Relaxed surfaces of CaAl2Ag10 (C2/m)

Miller indices refer to the conventional cell with roughly a = 10.9 Å, b = 9.4 Å, c = 5.4 Å, beta = 119.8°. A slab's termination, or an adsorbate's site, needn't be the most stable one. Unless it was free, the lattice is the bulk crystal's, which may come from another functional.

A (100) slab (20 Ag, 4 Al and 2 Ca atoms), relaxed in RPBE with the first 12 atoms held:
26
Lattice="5.4147 0 0 0 9.6815 0 0 0 23.2926" pbc="T T F"
Ag 2.639 0 9.611
Al 1.454 2.42 9.94
Ag 4.162 2.42 9.94
Al 1.454 7.261 9.94
Ag 4.162 7.261 9.94
Ag 0.27 4.841 10.27
Ag 0.058 0 10.922
Ag 2.909 1.454 12.37
Ag 0.201 2.745 12.37
Ca 2.909 4.841 12.37
Ag 0.201 6.936 12.37
Ag 2.909 8.228 12.37
Ag 2.696 2.118 7.491
Ag 2.696 7.563 7.491
Ag 0.087 3.362 7.601
Ag 0.087 6.32 7.601
Ca 5.401 0 7.749
Ag 2.837 4.841 8.788
Ag 0.359 0 13.874
Ag 0.181 4.841 14.465
Al 4.274 2.429 14.694
Al 4.274 7.253 14.694
Ag 1.605 2.405 14.907
Ag 1.605 7.276 14.907
Ag 3.167 0 15.046
Ag 2.976 4.841 15.536

A (100) slab (20 Ag, 4 Al and 2 Ca atoms), relaxed in RPBE with the first 13 atoms held:
26
Lattice="5.4147 0 0 0 9.6815 0 0 0 23.2926" pbc="T T F"
Ag 2.696 2.118 6.241
Ag 2.696 7.563 6.241
Ag 0.087 3.362 6.351
Ag 0.087 6.32 6.351
Ca 5.401 0 6.499
Ag 2.837 4.841 7.538
Ag 2.639 0 8.361
Al 1.454 2.42 8.69
Ag 4.162 2.42 8.69
Al 1.454 7.261 8.69
Ag 4.162 7.261 8.69
Ag 0.27 4.841 9.02
Ag 0.058 0 9.672
Ca 2.903 4.841 11.014
Ag 2.867 1.467 11.093
Ag 0.195 2.736 11.108
Ag 0.195 6.945 11.108
Ag 2.867 8.215 11.093
Ag 0.328 0 12.618
Ag 0.164 4.841 13.175
Al 4.241 2.432 13.416
Al 4.241 7.25 13.416
Ag 1.575 2.403 13.649
Ag 1.575 7.278 13.649
Ag 3.134 0 13.769
Ag 2.954 4.841 14.222

A (100) slab with O added as an adsorbate (40 Ag, 8 Al, 4 Ca and 1 O atoms), relaxed in RPBE with the first 26 atoms held:
53
Lattice="-10.8295 0 0 -5.4147 -9.6815 0 0 0 23.2926" pbc="T T F"
Ag -13.268 -4.841 6.506
Ag -7.853 -4.841 6.506
Ag -7.663 0 6.997
Ag -2.248 0 6.997
Ag -14.639 -7.276 7.136
Ag -9.224 -7.276 7.136
Ag -9.224 -2.405 7.136
Ag -3.81 -2.405 7.136
Al -11.97 -7.253 7.349
Al -6.556 -7.253 7.349
Al -11.97 -2.429 7.349
Al -6.556 -2.429 7.349
Ag -10.648 -4.841 7.577
Ag -5.233 -4.841 7.577
Ag -10.471 0 8.169
Ag -5.056 0 8.169
Ag -13.336 -8.228 9.672
Ag -7.921 -8.228 9.672
Ag -10.628 -6.936 9.672
Ag -5.214 -6.936 9.672
Ca -13.336 -4.841 9.672
Ca -7.921 -4.841 9.672
Ag -10.628 -2.745 9.672
Ag -5.214 -2.745 9.672
Ag -7.921 -1.454 9.672
Ag -2.506 -1.454 9.672
Ag -10.806 0 11.108
Ag -5.306 0 11.113
Ag -10.52 -4.838 11.686
Ag -5.106 -4.843 11.686
Al -14.779 -7.256 12.13
Al -9.363 -7.284 12.104
Ag -12.104 -7.22 12.086
Ag -6.691 -7.248 12.078
Ag -6.69 -2.462 12.086
Ag -12.106 -2.434 12.078
Al -9.365 -2.425 12.13
Al -3.948 -2.398 12.104
Ag -8.157 0 12.18
Ag -2.759 0 12.499
Ag -7.995 -4.911 13.264
Ag -13.41 -4.77 13.264
Ag -10.667 -6.286 14.386
Ag -5.354 -6.326 14.404
Ag -10.768 -3.356 14.404
Ag -5.252 -3.396 14.386
Ca -5.929 0 14.505
Ag -8.103 -7.623 14.561
Ag -13.474 -7.261 14.61
Ag -8.059 -2.42 14.61
Ag -2.688 -2.059 14.561
Ca -10.105 0 14.645
O -7.998 0 15.132

A (100) slab with O added as an adsorbate (40 Ag, 8 Al, 4 Ca and 1 O atoms), relaxed in RPBE with the first 26 atoms held:
53
Lattice="-10.8295 0 0 -5.4147 -9.6815 0 0 0 23.2926" pbc="T T F"
Ag -13.548 -7.563 6.241
Ag -8.133 -7.563 6.241
Ag -8.133 -2.118 6.241
Ag -2.719 -2.118 6.241
Ag -10.742 -6.32 6.351
Ag -5.327 -6.32 6.351
Ag -10.742 -3.362 6.351
Ag -5.327 -3.362 6.351
Ca -5.428 0 6.499
Ca -0.013 0 6.499
Ag -13.407 -4.841 7.538
Ag -7.992 -4.841 7.538
Ag -8.191 0 8.361
Ag -2.776 0 8.361
Al -14.79 -7.261 8.69
Ag -12.083 -7.261 8.69
Al -9.375 -7.261 8.69
Ag -6.668 -7.261 8.69
Ag -12.083 -2.42 8.69
Al -9.375 -2.42 8.69
Ag -6.668 -2.42 8.69
Al -3.96 -2.42 8.69
Ag -10.56 -4.841 9.02
Ag -5.145 -4.841 9.02
Ag -10.772 0 9.672
Ag -5.357 0 9.672
Ca -13.356 -4.858 11.018
Ca -7.936 -4.829 11.026
Ag -13.401 -8.242 11.073
Ag -8.012 -8.193 11.06
Ag -5.239 -6.959 11.1
Ag -10.667 -6.94 11.112
Ag -10.666 -2.735 11.14
Ag -5.168 -2.721 11.122
Ag -7.957 -1.49 11.068
Ag -2.52 -1.49 11.16
Ag -10.558 -9.65 12.588
Ag -10.549 -0.005 12.644
Ag -10.665 -4.838 13.137
Ag -5.245 -4.847 13.135
Al -12.059 -7.257 13.417
Al -6.62 -7.233 13.409
Al -6.581 -2.43 13.391
Ag -7.796 -9.605 13.642
Ag -14.716 -7.29 13.63
Ag -9.189 -2.449 13.612
Al -11.845 -2.301 13.579
Ag -9.308 -7.243 13.676
Ag -7.747 -0.011 13.707
Ag -4.007 -2.356 13.796
Ag -7.854 -4.864 14.269
Ag -13.258 -5.051 14.378
O -2.057 -2.896 14.83

A (100) slab (40 Ag, 8 Al and 4 Ca atoms), relaxed in RPBE with the first 26 atoms held:
52
Lattice="-10.8295 0 0 -5.4147 -9.6815 0 0 0 23.2926" pbc="T T F"
Ag -13.268 -4.841 6.506
Ag -7.853 -4.841 6.506
Ag -7.663 0 6.997
Ag -2.248 0 6.997
Ag -14.639 -7.276 7.136
Ag -9.224 -7.276 7.136
Ag -9.224 -2.405 7.136
Ag -3.81 -2.405 7.136
Al -11.97 -7.253 7.349
Al -6.556 -7.253 7.349
Al -11.97 -2.429 7.349
Al -6.556 -2.429 7.349
Ag -10.648 -4.841 7.577
Ag -5.233 -4.841 7.577
Ag -10.471 0 8.169
Ag -5.056 0 8.169
Ag -13.336 -8.228 9.672
Ag -7.921 -8.228 9.672
Ag -10.628 -6.936 9.672
Ag -5.214 -6.936 9.672
Ca -13.336 -4.841 9.672
Ca -7.921 -4.841 9.672
Ag -10.628 -2.745 9.672
Ag -5.214 -2.745 9.672
Ag -7.921 -1.454 9.672
Ag -2.506 -1.454 9.672
Ag -10.729 0 11.059
Ag -5.317 0 11.057
Ag -10.523 -4.84 11.743
Ag -5.108 -4.842 11.743
Al -14.771 -7.274 12.091
Al -9.356 -7.274 12.092
Ag -12.094 -7.239 12.081
Ag -6.678 -7.241 12.082
Ag -12.093 -2.44 12.082
Al -9.356 -2.407 12.091
Ag -6.679 -2.443 12.081
Al -3.941 -2.408 12.092
Ag -8.147 0 12.419
Ag -2.731 0 12.412
Ag -13.395 -4.84 13.267
Ag -7.98 -4.842 13.267
Ca -10.821 0 14.255
Ca -5.408 0 14.253
Ag -10.722 -6.324 14.418
Ag -5.307 -6.324 14.417
Ag -10.722 -3.357 14.417
Ag -5.307 -3.358 14.418
Ag -13.525 -7.557 14.549
Ag -8.107 -7.558 14.548
Ag -8.11 -2.125 14.549
Ag -2.692 -2.124 14.548

A (100) slab with O2H added as an adsorbate (40 Ag, 8 Al, 4 Ca, 1 H and 2 O atoms), relaxed in RPBE with the first 26 atoms held:
55
Lattice="-10.8295 0 0 -5.4147 -9.6815 0 0 0 23.2926" pbc="T T F"
Ag -13.268 -4.841 6.506
Ag -7.853 -4.841 6.506
Ag -7.663 0 6.997
Ag -2.248 0 6.997
Ag -14.639 -7.276 7.136
Ag -9.224 -7.276 7.136
Ag -9.224 -2.405 7.136
Ag -3.81 -2.405 7.136
Al -11.97 -7.253 7.349
Al -6.556 -7.253 7.349
Al -11.97 -2.429 7.349
Al -6.556 -2.429 7.349
Ag -10.648 -4.841 7.577
Ag -5.233 -4.841 7.577
Ag -10.471 0 8.169
Ag -5.056 0 8.169
Ag -13.336 -8.228 9.672
Ag -7.921 -8.228 9.672
Ag -10.628 -6.936 9.672
Ag -5.214 -6.936 9.672
Ca -13.336 -4.841 9.672
Ca -7.921 -4.841 9.672
Ag -10.628 -2.745 9.672
Ag -5.214 -2.745 9.672
Ag -7.921 -1.454 9.672
Ag -2.506 -1.454 9.672
Ag -5.376 -0.003 11.048
Ag -10.737 -0.004 11.087
Ag -10.519 -4.846 11.707
Ag -5.105 -4.844 11.708
Al -14.783 -7.283 12.1
Al -9.357 -7.272 12.106
Ag -6.674 -7.257 12.095
Ag -12.111 -7.232 12.067
Ag -6.694 -2.456 12.064
Ag -12.089 -2.433 12.103
Al -9.369 -2.405 12.1
Al -3.938 -2.423 12.118
Ag -2.769 -0.004 12.316
Ag -8.174 -0.004 12.452
Ag -7.973 -4.875 13.281
Ag -13.394 -4.812 13.28
Ca -5.454 -0.005 14.244
Ag -10.751 -6.367 14.425
Ag -5.275 -6.252 14.368
Ag -10.666 -3.463 14.351
Ag -5.336 -3.342 14.42
Ag -8.173 -7.606 14.517
Ag -13.516 -7.524 14.543
Ag -8.089 -2.169 14.541
Ag -2.774 -2.063 14.531
Ca -0.016 -0.004 14.482
O -1.905 -0.054 15.672
O -0.758 -0.142 16.748
H -6.375 -9.026 17.272

A (100) slab with O2H added as an adsorbate (40 Ag, 8 Al, 4 Ca, 1 H and 2 O atoms), relaxed in RPBE with the first 26 atoms held:
55
Lattice="-10.8295 0 0 -5.4147 -9.6815 0 0 0 23.2926" pbc="T T F"
Ag -13.268 -4.841 6.506
Ag -7.853 -4.841 6.506
Ag -7.663 0 6.997
Ag -2.248 0 6.997
Ag -14.639 -7.276 7.136
Ag -9.224 -7.276 7.136
Ag -9.224 -2.405 7.136
Ag -3.81 -2.405 7.136
Al -11.97 -7.253 7.349
Al -6.556 -7.253 7.349
Al -11.97 -2.429 7.349
Al -6.556 -2.429 7.349
Ag -10.648 -4.841 7.577
Ag -5.233 -4.841 7.577
Ag -10.471 0 8.169
Ag -5.056 0 8.169
Ag -13.336 -8.228 9.672
Ag -7.921 -8.228 9.672
Ag -10.628 -6.936 9.672
Ag -5.214 -6.936 9.672
Ca -13.336 -4.841 9.672
Ca -7.921 -4.841 9.672
Ag -10.628 -2.745 9.672
Ag -5.214 -2.745 9.672
Ag -7.921 -1.454 9.672
Ag -2.506 -1.454 9.672
Ag -10.771 0 11.105
Ag -5.346 0 11.12
Ag -10.5 -4.864 11.668
Ag -5.085 -4.818 11.668
Al -14.783 -7.267 12.097
Ag -12.111 -7.259 12.103
Al -9.367 -7.275 12.14
Ag -6.697 -7.189 12.085
Ag -12.112 -2.492 12.085
Al -9.368 -2.414 12.097
Ag -6.696 -2.423 12.103
Al -3.952 -2.407 12.14
Ag -2.7 0 12.217
Ag -8.183 0 12.32
Ag -13.421 -4.951 13.328
Ag -8.006 -4.73 13.328
Ag -5.278 -6.181 14.34
Ag -10.693 -3.501 14.34
Ag -10.786 -6.396 14.427
Ag -5.372 -3.286 14.427
Ag -13.608 -7.734 14.544
Ag -8.193 -1.947 14.544
Ag -8.041 -7.279 14.604
Ag -2.626 -2.402 14.604
Ca -4.629 0 14.683
Ca -0.388 0 14.696
O -2.553 0 15.197
O -9.236 0 15.796
H -9.004 0 16.738

A (100) slab with O2H added as an adsorbate (40 Ag, 8 Al, 4 Ca, 1 H and 2 O atoms), relaxed in RPBE with the first 26 atoms held:
55
Lattice="-10.8295 0 0 -5.4147 -9.6815 0 0 0 23.2926" pbc="T T F"
Ag -13.268 -4.841 6.506
Ag -7.853 -4.841 6.506
Ag -7.663 0 6.997
Ag -2.248 0 6.997
Ag -14.639 -7.276 7.136
Ag -9.224 -7.276 7.136
Ag -9.224 -2.405 7.136
Ag -3.81 -2.405 7.136
Al -11.97 -7.253 7.349
Al -6.556 -7.253 7.349
Al -11.97 -2.429 7.349
Al -6.556 -2.429 7.349
Ag -10.648 -4.841 7.577
Ag -5.233 -4.841 7.577
Ag -10.471 0 8.169
Ag -5.056 0 8.169
Ag -13.336 -8.228 9.672
Ag -7.921 -8.228 9.672
Ag -10.628 -6.936 9.672
Ag -5.214 -6.936 9.672
Ca -13.336 -4.841 9.672
Ca -7.921 -4.841 9.672
Ag -10.628 -2.745 9.672
Ag -5.214 -2.745 9.672
Ag -7.921 -1.454 9.672
Ag -2.506 -1.454 9.672
Ag -10.821 -9.679 11.115
Ag -10.781 0 11.095
Ag -10.502 -4.834 11.679
Ag -5.113 -4.848 11.67
Al -14.8 -7.285 12.098
Al -9.401 -7.272 12.137
Ag -12.124 -7.22 12.07
Ag -6.723 -7.219 12.072
Ag -12.097 -2.457 12.076
Ag -6.691 -2.447 12.082
Al -3.948 -2.429 12.117
Al -9.349 -2.395 12.183
Ag -2.787 -0.006 12.228
Ag -13.61 -9.664 12.373
Ag -13.409 -4.889 13.27
Ag -7.985 -4.77 13.293
Ag -5.245 -3.488 14.317
Ag -5.313 -6.354 14.395
Ag -10.786 -6.276 14.381
Ag -10.628 -3.363 14.403
Ca -5.941 -9.679 14.537
Ag -13.573 -7.602 14.514
Ag -8.127 -7.334 14.577
Ag -2.605 -2.389 14.596
Ag -8.107 -1.906 14.56
Ca -4.794 -0.082 14.844
O -2.581 -0.031 15.177
O -6.481 -0.988 15.963
H -6.601 -1.334 16.86

A (100) slab with O2H added as an adsorbate (40 Ag, 8 Al, 4 Ca, 1 H and 2 O atoms), relaxed in RPBE with the first 26 atoms held:
55
Lattice="-10.8295 0 0 -5.4147 -9.6815 0 0 0 23.2926" pbc="T T F"
Ag -13.548 -7.563 6.241
Ag -8.133 -7.563 6.241
Ag -8.133 -2.118 6.241
Ag -2.719 -2.118 6.241
Ag -10.742 -6.32 6.351
Ag -5.327 -6.32 6.351
Ag -10.742 -3.362 6.351
Ag -5.327 -3.362 6.351
Ca -5.428 0 6.499
Ca -0.013 0 6.499
Ag -13.407 -4.841 7.538
Ag -7.992 -4.841 7.538
Ag -8.191 0 8.361
Ag -2.776 0 8.361
Al -14.79 -7.261 8.69
Ag -12.083 -7.261 8.69
Al -9.375 -7.261 8.69
Ag -6.668 -7.261 8.69
Ag -12.083 -2.42 8.69
Al -9.375 -2.42 8.69
Ag -6.668 -2.42 8.69
Al -3.96 -2.42 8.69
Ag -10.56 -4.841 9.02
Ag -5.145 -4.841 9.02
Ag -10.772 0 9.672
Ag -5.357 0 9.672
Ca -13.35 -4.836 11.034
Ca -7.91 -4.825 11.045
Ag -13.372 -8.207 11.067
Ag -7.965 -8.215 11.085
Ag -5.222 -6.972 11.101
Ag -10.623 -6.937 11.104
Ag -10.636 -2.762 11.095
Ag -7.98 -1.464 11.078
Ag -2.554 -1.469 11.079
Ag -5.263 -2.711 11.197
Ag -5.044 -0.026 12.549
Ag -10.487 -0.05 12.574
Ag -5.242 -4.887 13.139
Ag -10.641 -4.877 13.186
Al -11.99 -7.285 13.408
Al -6.593 -7.283 13.416
Al -11.941 -2.466 13.421
Ag -14.668 -7.316 13.625
Ag -9.198 -2.467 13.605
Ag -3.704 -2.482 13.618
Ag -7.697 -0.034 13.633
Ag -9.271 -7.352 13.672
Ag -2.245 -0.031 13.726
Al -6.552 -2.526 13.763
Ag -7.883 -4.95 14.25
Ag -13.251 -4.928 14.258
O -5.69 -2.395 15.367
O -6.279 -1.243 16.14
H -5.462 -0.739 16.32

A (001) slab (20 Ag, 4 Al and 2 Ca atoms), relaxed in RPBE with the first 11 atoms held:
26
Lattice="7.3031 0 0 -0.8858 7.2491 0 0 0 23.1405" pbc="T T F"
Ag 1.793 1.645 10.818
Ca 5.445 1.645 10.818
Ag 0.387 4.181 10.818
Ag 5.002 5.269 10.818
Ag 2.314 6.358 10.818
Ag 3.094 3.726 12.323
Ag -0.493 6.901 12.433
Ag 3.127 0.898 13.224
Al 0.864 2.467 13.224
Ag 5.905 4.037 13.224
Al 4.073 6.092 13.224
Ag 5.226 1.838 7.731
Ag 1.307 5.308 7.985
Ag 0.664 2.488 8.28
Ag 4.029 6.289 8.28
Al 2.828 0.733 8.485
Al 6.032 4.353 8.485
Ag 3.317 3.529 9.123
Ag -0.613 7.008 9.126
Ag 1.328 5.289 14.083
Ag 5.901 1.241 14.175
Ag 1.323 0.763 15.437
Ca 3.574 3.301 15.424
Ag 5.82 5.844 15.437
Ag -0.004 3.324 15.69
Ag 3.118 6.85 15.69

A (001) slab (20 Ag, 4 Al and 2 Ca atoms), relaxed in RPBE with the first 13 atoms held:
26
Lattice="7.3031 0 0 -0.8858 7.2491 0 0 0 23.1405" pbc="T T F"
Ag 5.226 1.838 6.481
Ag 1.307 5.308 6.735
Ag 0.664 2.488 7.03
Ag 4.029 6.289 7.03
Al 2.828 0.733 7.235
Al 6.032 4.353 7.235
Ag 3.317 3.529 7.873
Ag -0.613 7.008 7.876
Ag 1.793 1.645 9.568
Ca 5.445 1.645 9.568
Ag 0.387 4.181 9.568
Ag 5.002 5.269 9.568
Ag 2.314 6.358 9.568
Ag 3.042 3.772 11.028
Ag -0.497 6.905 11.125
Ag 3.22 0.933 11.926
Ag 5.881 3.94 11.926
Al 0.87 2.487 11.992
Al 4.054 6.084 11.992
Ag 1.306 5.309 12.836
Ag 5.938 1.209 12.941
Ag 1.353 0.747 14.126
Ca 3.571 3.304 14.147
Ag 5.84 5.815 14.126
Ag 0.006 3.314 14.438
Ag 3.128 6.842 14.438

A (001) slab (20 Ag, 4 Al and 2 Ca atoms), relaxed in RPBE with the first 13 atoms held:
26
Lattice="7.3031 0 0 -0.8858 7.2491 0 0 0 23.1405" pbc="T T F"
Ag -0.004 3.324 6.2
Ag 3.118 6.85 6.2
Ag 1.323 0.763 6.453
Ca 3.574 3.301 6.466
Ag 5.82 5.844 6.453
Ag 5.901 1.241 7.715
Ag 1.328 5.289 7.808
Ag 3.127 0.898 8.666
Al 0.864 2.467 8.666
Ag 5.905 4.037 8.666
Al 4.073 6.092 8.666
Ag -0.493 6.901 9.457
Ag 3.094 3.726 9.568
Ca 5.46 1.631 10.979
Ag 0.403 4.157 10.999
Ag 2.34 6.345 10.999
Ag 1.785 1.612 11.092
Ag 5.033 5.282 11.092
Ag 3.351 3.498 12.75
Ag -0.639 7.031 12.819
Al 2.851 0.709 13.385
Al 6.059 4.333 13.385
Ag 0.702 2.499 13.611
Ag 4.022 6.249 13.611
Ag 1.317 5.299 13.84
Ag 5.274 1.796 14.097

A (001) slab with O added as an adsorbate (20 Ag, 4 Al, 2 Ca and 1 O atoms), relaxed in RPBE with the first 13 atoms held:
27
Lattice="7.3031 0 0 -0.8858 7.2491 0 0 0 23.1405" pbc="T T F"
Ag -0.004 3.324 6.2
Ag 3.118 6.85 6.2
Ag 1.323 0.763 6.453
Ca 3.574 3.301 6.466
Ag 5.82 5.844 6.453
Ag 5.901 1.241 7.715
Ag 1.328 5.289 7.808
Ag 3.127 0.898 8.666
Al 0.864 2.467 8.666
Ag 5.905 4.037 8.666
Al 4.073 6.092 8.666
Ag -0.493 6.901 9.457
Ag 3.094 3.726 9.568
Ca 5.481 1.626 10.999
Ag 0.404 4.181 10.959
Ag 1.818 1.606 11.087
Ag 4.998 5.328 11.082
Ag 2.349 6.373 11.121
Ag 3.325 3.503 12.655
Ag -0.551 6.938 12.672
Al 6.06 4.321 13.318
Al 2.657 0.762 13.538
Ag 0.605 2.441 13.511
Ag 1.314 5.179 13.789
Ag 4.185 6.131 13.752
Ag 5.258 2.043 14.266
O 3.794 0.433 14.8

A (001) slab with O added as an adsorbate (20 Ag, 4 Al, 2 Ca and 1 O atoms), relaxed in RPBE with the first 13 atoms held:
27
Lattice="7.3031 0 0 -0.8858 7.2491 0 0 0 23.1405" pbc="T T F"
Ag 5.226 1.838 6.481
Ag 1.307 5.308 6.735
Ag 0.664 2.488 7.03
Ag 4.029 6.289 7.03
Al 2.828 0.733 7.235
Al 6.032 4.353 7.235
Ag 3.317 3.529 7.873
Ag -0.613 7.008 7.876
Ag 1.793 1.645 9.568
Ca 5.445 1.645 9.568
Ag 0.387 4.181 9.568
Ag 5.002 5.269 9.568
Ag 2.314 6.358 9.568
Ag 3.078 3.737 11.07
Ag -0.44 6.839 11.12
Ag 3.202 0.936 11.913
Ag 5.882 3.92 11.9
Al 0.875 2.526 12.048
Al 4.02 6.068 11.962
Ag 5.938 1.121 12.829
Ag 1.278 5.218 12.824
Ag 1.253 0.661 14.029
Ag 5.672 5.829 14.153
Ca 3.61 3.237 14.441
Ag 2.999 6.897 14.392
Ag -0.139 3.173 14.451
O 5.329 3.993 15.32

A (001) slab with O2H added as an adsorbate (20 Ag, 4 Al, 2 Ca, 1 H and 2 O atoms), relaxed in RPBE with the first 13 atoms held:
29
Lattice="7.3031 0 0 -0.8858 7.2491 0 0 0 23.1405" pbc="T T F"
Ag 5.226 1.838 6.481
Ag 1.307 5.308 6.735
Ag 0.664 2.488 7.03
Ag 4.029 6.289 7.03
Al 2.828 0.733 7.235
Al 6.032 4.353 7.235
Ag 3.317 3.529 7.873
Ag -0.613 7.008 7.876
Ag 1.793 1.645 9.568
Ca 5.445 1.645 9.568
Ag 0.387 4.181 9.568
Ag 5.002 5.269 9.568
Ag 2.314 6.358 9.568
Ag 3.077 3.749 11.068
Ag -0.429 6.837 11.097
Ag 3.218 0.927 11.919
Ag 5.881 3.956 11.925
Al 0.893 2.527 11.974
Al 4.007 6.057 12.062
Ag 5.965 1.2 12.783
Ag 1.374 5.325 12.866
Ag 1.271 0.711 14.002
Ag 5.853 5.812 14.095
Ca 3.637 3.207 14.447
Ag 0.017 3.314 14.382
Ag 3.201 6.953 14.466
O 3.487 1.552 15.899
H 5.323 1.894 16.54
O 4.538 2.474 16.512

A (001) slab with O2H added as an adsorbate (20 Ag, 4 Al, 2 Ca, 1 H and 2 O atoms), relaxed in RPBE with the first 13 atoms held:
29
Lattice="7.3031 0 0 -0.8858 7.2491 0 0 0 23.1405" pbc="T T F"
Ag 5.226 1.838 6.481
Ag 1.307 5.308 6.735
Ag 0.664 2.488 7.03
Ag 4.029 6.289 7.03
Al 2.828 0.733 7.235
Al 6.032 4.353 7.235
Ag 3.317 3.529 7.873
Ag -0.613 7.008 7.876
Ag 1.793 1.645 9.568
Ca 5.445 1.645 9.568
Ag 0.387 4.181 9.568
Ag 5.002 5.269 9.568
Ag 2.314 6.358 9.568
Ag 3.104 3.727 11.062
Ag -0.577 6.974 11.095
Ag 3.221 0.962 11.95
Al 0.845 2.498 11.959
Ag 5.88 3.961 11.974
Al 4.043 6.115 11.961
Ag 1.274 5.334 12.577
Ag 5.907 1.25 12.99
Ag 1.293 0.69 14.009
Ag 5.796 5.836 14.093
Ca 3.524 3.326 14.38
Ag 0.089 3.377 14.433
Ag 3.054 6.781 14.393
O 2.041 4.235 15.74
O 2.835 3.29 16.65
H 3.146 3.928 17.318
